Relaxed structures from a DFT study of the etch step (*Si)2SiCl2 + HCl(g) → (*Si)SiCl3 + *SiH (HCl breaking the Si-Si back bond; once the site has reacted with 1 Cl2) on Si(100)-(2×1), with one Cl on each dimer atom

They can include metastable forms and reference structures, such as a clean host or a free molecule. Learned potentials proposed many of the starting structures, and made any amorphous part.

A slab (Cl11H17Si56), relaxed in r2SCAN+rVV10 with the first 32 atoms held:
84
Lattice="10.8715 0 0 0 10.8715 0 0 0 27.5" pbc="T T F"
H 0.805 0.805 6.004
H 6.24 0.804 6
H 1.913 1.913 6.004
H 7.35 1.914 6
H 3.523 3.523 6.004
H 8.958 3.522 6
H 4.63 4.63 6.004
H 10.068 4.632 6
H 0.804 6.24 6
H 6.241 6.241 6.004
H 1.914 7.35 6
H 7.348 7.348 6.004
H 3.522 8.958 6
H 8.959 8.959 6.004
H 4.632 10.068 6
H 10.066 10.066 6.004
Si 0 0 6.927
Si 5.436 0 6.927
Si 2.718 2.718 6.927
Si 8.154 2.718 6.927
Si 0 5.436 6.927
Si 5.436 5.436 6.927
Si 2.718 8.154 6.927
Si 8.154 8.154 6.927
Si 4.077 1.359 8.286
Si 9.513 1.359 8.286
Si 1.359 4.077 8.286
Si 6.795 4.077 8.286
Si 4.077 6.795 8.286
Si 9.513 6.795 8.286
Si 1.359 9.513 8.286
Si 6.795 9.513 8.286
Si 2.722 0.006 9.625
Si 8.132 0.025 9.637
Si 5.462 2.706 9.642
Si 2.692 5.448 9.642
Si 0.022 8.129 9.637
Si 5.431 8.147 9.625
Si 10.848 2.743 9.667
Si 8.178 5.41 9.667
Si 4.078 4.077 10.931
Si 9.514 9.513 10.907
Si 1.368 1.372 10.962
Si 6.787 6.781 10.961
Si 4.077 9.512 10.973
Si 6.814 1.385 11.069
Si 9.512 4.076 11.13
Si 1.339 6.769 11.068
Si 10.818 0.034 12.245
Si 8.209 8.12 12.243
Si 2.808 2.676 12.294
Si 5.35 5.475 12.293
Si 2.674 8.229 12.351
Si 5.48 10.796 12.35
Si 8.095 2.764 12.546
Si 0.058 5.391 12.544
Si 4.059 1.206 13.669
Si 4.1 6.947 13.665
Si 1.225 9.546 13.655
Si 6.931 9.48 13.652
Si 9.581 1.35 13.775
Si 1.58 3.973 13.802
Si 6.572 4.179 13.808
Si 9.443 6.804 13.776
Si 2.215 0.367 14.903
Si 5.941 7.79 14.902
Si 10.337 8.654 14.935
Si 8.686 10.375 14.936
Si 0.585 2.17 14.975
Si 7.568 5.984 14.977
Si 5.239 2.635 15.085
Si 2.922 5.512 15.076
Cl 6.781 2.099 16.308
Cl 1.354 6.061 16.28
Cl 3.67 2.674 16.491
Cl 4.459 5.499 16.514
Cl 5.514 8.554 16.762
Cl 2.631 10.478 16.769
Cl 0.075 2.589 16.926
Cl 8.079 5.572 16.93
Cl 10.684 8.498 16.963
Cl 8.337 10.537 16.958
H 2.388 7.504 18.174
Cl 2.817 7.857 19.331

A slab (Cl11H17Si56), relaxed in r2SCAN+rVV10 with the first 32 atoms held:
84
Lattice="10.8715 0 0 0 10.8715 0 0 0 27.5" pbc="T T F"
H 0.805 0.805 6.004
H 6.24 0.804 6
H 1.913 1.913 6.004
H 7.35 1.914 6
H 3.523 3.523 6.004
H 8.958 3.522 6
H 4.63 4.63 6.004
H 10.068 4.632 6
H 0.804 6.24 6
H 6.241 6.241 6.004
H 1.914 7.35 6
H 7.348 7.348 6.004
H 3.522 8.958 6
H 8.959 8.959 6.004
H 4.632 10.068 6
H 10.066 10.066 6.004
Si 0 0 6.927
Si 5.436 0 6.927
Si 2.718 2.718 6.927
Si 8.154 2.718 6.927
Si 0 5.436 6.927
Si 5.436 5.436 6.927
Si 2.718 8.154 6.927
Si 8.154 8.154 6.927
Si 4.077 1.359 8.286
Si 9.513 1.359 8.286
Si 1.359 4.077 8.286
Si 6.795 4.077 8.286
Si 4.077 6.795 8.286
Si 9.513 6.795 8.286
Si 1.359 9.513 8.286
Si 6.795 9.513 8.286
Si 2.723 0.006 9.625
Si 8.132 0.025 9.637
Si 5.462 2.706 9.642
Si 2.692 5.448 9.642
Si 0.022 8.128 9.638
Si 5.431 8.148 9.625
Si 10.847 2.743 9.666
Si 8.177 5.411 9.667
Si 4.077 4.078 10.931
Si 9.511 9.512 10.908
Si 1.366 1.371 10.959
Si 6.788 6.783 10.961
Si 4.078 9.513 10.973
Si 6.814 1.384 11.069
Si 9.513 4.077 11.129
Si 1.34 6.769 11.068
Si 10.818 0.032 12.243
Si 8.206 8.122 12.247
Si 2.803 2.677 12.289
Si 5.352 5.476 12.293
Si 2.675 8.23 12.352
Si 5.48 10.796 12.354
Si 8.093 2.764 12.544
Si 0.058 5.392 12.543
Si 4.052 1.207 13.664
Si 4.102 6.95 13.665
Si 1.221 9.542 13.656
Si 6.931 9.482 13.661
Si 9.581 1.349 13.772
Si 1.584 3.979 13.8
Si 6.57 4.176 13.807
Si 9.442 6.802 13.775
Si 2.213 0.363 14.901
Si 5.944 7.786 14.906
Si 10.335 8.648 14.939
Si 8.691 10.377 14.94
Si 0.588 2.171 14.961
Si 7.569 5.979 14.976
Si 5.226 2.637 15.081
Si 2.927 5.516 15.076
Cl 6.765 2.071 16.293
Cl 1.377 6.071 16.285
Cl 3.665 2.665 16.497
Cl 4.483 5.48 16.493
Cl 5.533 8.546 16.774
Cl 2.625 10.474 16.768
Cl 0.056 2.587 16.921
Cl 8.08 5.558 16.927
Cl 10.675 8.477 16.962
Cl 8.362 10.553 16.967
H 1.627 3.973 18.454
Cl 2.27 4.295 19.516

A slab (Cl11H17Si56), relaxed in r2SCAN+rVV10 with the first 32 atoms held:
84
Lattice="10.8715 0 0 0 10.8715 0 0 0 27.5" pbc="T T F"
H 0.805 0.805 6.004
H 6.24 0.804 6
H 1.913 1.913 6.004
H 7.35 1.914 6
H 3.523 3.523 6.004
H 8.958 3.522 6
H 4.63 4.63 6.004
H 10.068 4.632 6
H 0.804 6.24 6
H 6.241 6.241 6.004
H 1.914 7.35 6
H 7.348 7.348 6.004
H 3.522 8.958 6
H 8.959 8.959 6.004
H 4.632 10.068 6
H 10.066 10.066 6.004
Si 0 0 6.927
Si 5.436 0 6.927
Si 2.718 2.718 6.927
Si 8.154 2.718 6.927
Si 0 5.436 6.927
Si 5.436 5.436 6.927
Si 2.718 8.154 6.927
Si 8.154 8.154 6.927
Si 4.077 1.359 8.286
Si 9.513 1.359 8.286
Si 1.359 4.077 8.286
Si 6.795 4.077 8.286
Si 4.077 6.795 8.286
Si 9.513 6.795 8.286
Si 1.359 9.513 8.286
Si 6.795 9.513 8.286
Si 8.143 0.019 9.641
Si 5.453 2.719 9.647
Si 10.851 2.731 9.63
Si 0.047 8.131 9.64
Si 5.419 8.147 9.644
Si 2.752 10.827 9.637
Si 8.123 5.439 9.653
Si 2.698 5.473 9.651
Si 1.362 1.331 10.896
Si 4.081 4.111 10.946
Si 9.543 9.508 10.909
Si 9.478 4.08 11.01
Si 6.733 6.784 11.017
Si 6.79 1.363 11.051
Si 1.393 6.827 11.104
Si 4.074 9.453 11.065
Si 2.723 2.701 12.183
Si 8.185 8.163 12.231
Si 0.034 10.854 12.254
Si 8.15 2.734 12.432
Si 5.339 5.444 12.425
Si 10.828 5.443 12.362
Si 5.455 10.811 12.392
Si 2.753 8.167 12.591
Si 1.391 4.048 13.545
Si 4.001 1.324 13.591
Si 9.623 1.355 13.66
Si 6.761 4.143 13.748
Si 9.478 6.847 13.689
Si 6.976 9.543 13.686
Si 1.32 9.612 13.819
Si 4.192 6.852 14.019
H 2.388 4.983 14.116
Si 2.191 0.635 14.95
Si 0.502 2.335 14.865
Si 5.306 2.709 14.9
Si 10.356 8.646 14.923
Si 8.783 10.443 14.92
Si 7.716 5.937 14.952
Si 6.171 7.793 14.97
Cl 3.798 3.592 15.985
Si 3.267 6.525 16.216
Cl 6.338 1.629 16.282
Cl 2.908 8.51 16.545
Cl 1.48 5.609 16.58
Cl 10.762 2.796 16.772
Cl 8.188 5.379 16.875
Cl 10.494 8.184 16.92
Cl 6.225 8.591 16.875
Cl 8.763 10.867 16.938
Cl 2.633 0.583 16.966
Cl 4.519 6.012 17.751

A slab (Cl11H17Si56), relaxed in r2SCAN+rVV10 with the first 32 atoms held:
84
Lattice="10.8715 0 0 0 10.8715 0 0 0 27.5" pbc="T T F"
H 0.805 0.805 6.004
H 6.24 0.804 6
H 1.913 1.913 6.004
H 7.35 1.914 6
H 3.523 3.523 6.004
H 8.958 3.522 6
H 4.63 4.63 6.004
H 10.068 4.632 6
H 0.804 6.24 6
H 6.241 6.241 6.004
H 7.348 7.348 6.004
H 1.914 7.35 6
H 3.522 8.958 6
H 8.959 8.959 6.004
H 4.632 10.068 6
H 10.066 10.066 6.004
Si 0 0 6.927
Si 5.436 0 6.927
Si 2.718 2.718 6.927
Si 8.154 2.718 6.927
Si 0 5.436 6.927
Si 5.436 5.436 6.927
Si 2.718 8.154 6.927
Si 8.154 8.154 6.927
Si 4.077 1.359 8.286
Si 9.513 1.359 8.286
Si 1.359 4.077 8.286
Si 6.795 4.077 8.286
Si 4.077 6.795 8.286
Si 9.513 6.795 8.286
Si 1.359 9.513 8.286
Si 6.795 9.513 8.286
Si 8.135 0.011 9.641
Si 0.008 2.735 9.645
Si 5.434 2.7 9.647
Si 8.199 5.403 9.637
Si 0.022 8.106 9.64
Si 5.423 8.175 9.631
Si 2.715 0.032 9.653
Si 2.681 5.456 9.651
Si 4.043 4.073 10.946
Si 6.823 6.792 10.895
Si 9.517 9.483 10.91
Si 1.371 1.421 11.018
Si 4.073 9.548 11.01
Si 6.791 1.364 11.051
Si 9.573 4.08 11.065
Si 1.327 6.761 11.104
Si 5.454 5.432 12.183
Si 10.862 10.84 12.232
Si 8.171 8.121 12.253
Si 5.42 0.005 12.433
Si 8.214 2.699 12.392
Si 2.711 2.815 12.427
Si 2.71 8.198 12.362
Si 10.858 5.401 12.59
Si 4.104 6.762 13.544
Si 6.83 4.153 13.591
Si 9.481 1.177 13.686
Si 6.798 9.402 13.659
Si 1.306 9.547 13.691
Si 4.011 1.393 13.751
Si 9.413 6.835 13.818
Si 1.302 3.961 14.017
H 3.169 5.763 14.111
Si 5.445 2.851 14.902
Si 7.518 5.965 14.949
Si 5.817 7.651 14.864
Si 10.377 8.67 14.924
Si 8.579 10.242 14.921
Si 2.216 0.437 14.953
Si 0.36 1.982 14.97
Cl 4.564 4.363 15.983
Si 1.626 4.889 16.211
Cl 6.528 1.826 16.288
Cl 10.512 5.242 16.542
Cl 2.539 6.678 16.574
Cl 5.353 8.263 16.77
Cl 10.436 1.923 16.877
Cl 10.835 8.526 16.921
Cl 8.153 10.263 16.939
Cl 2.771 10.835 16.877
Cl 7.571 5.528 16.967
Cl 2.143 3.635 17.744
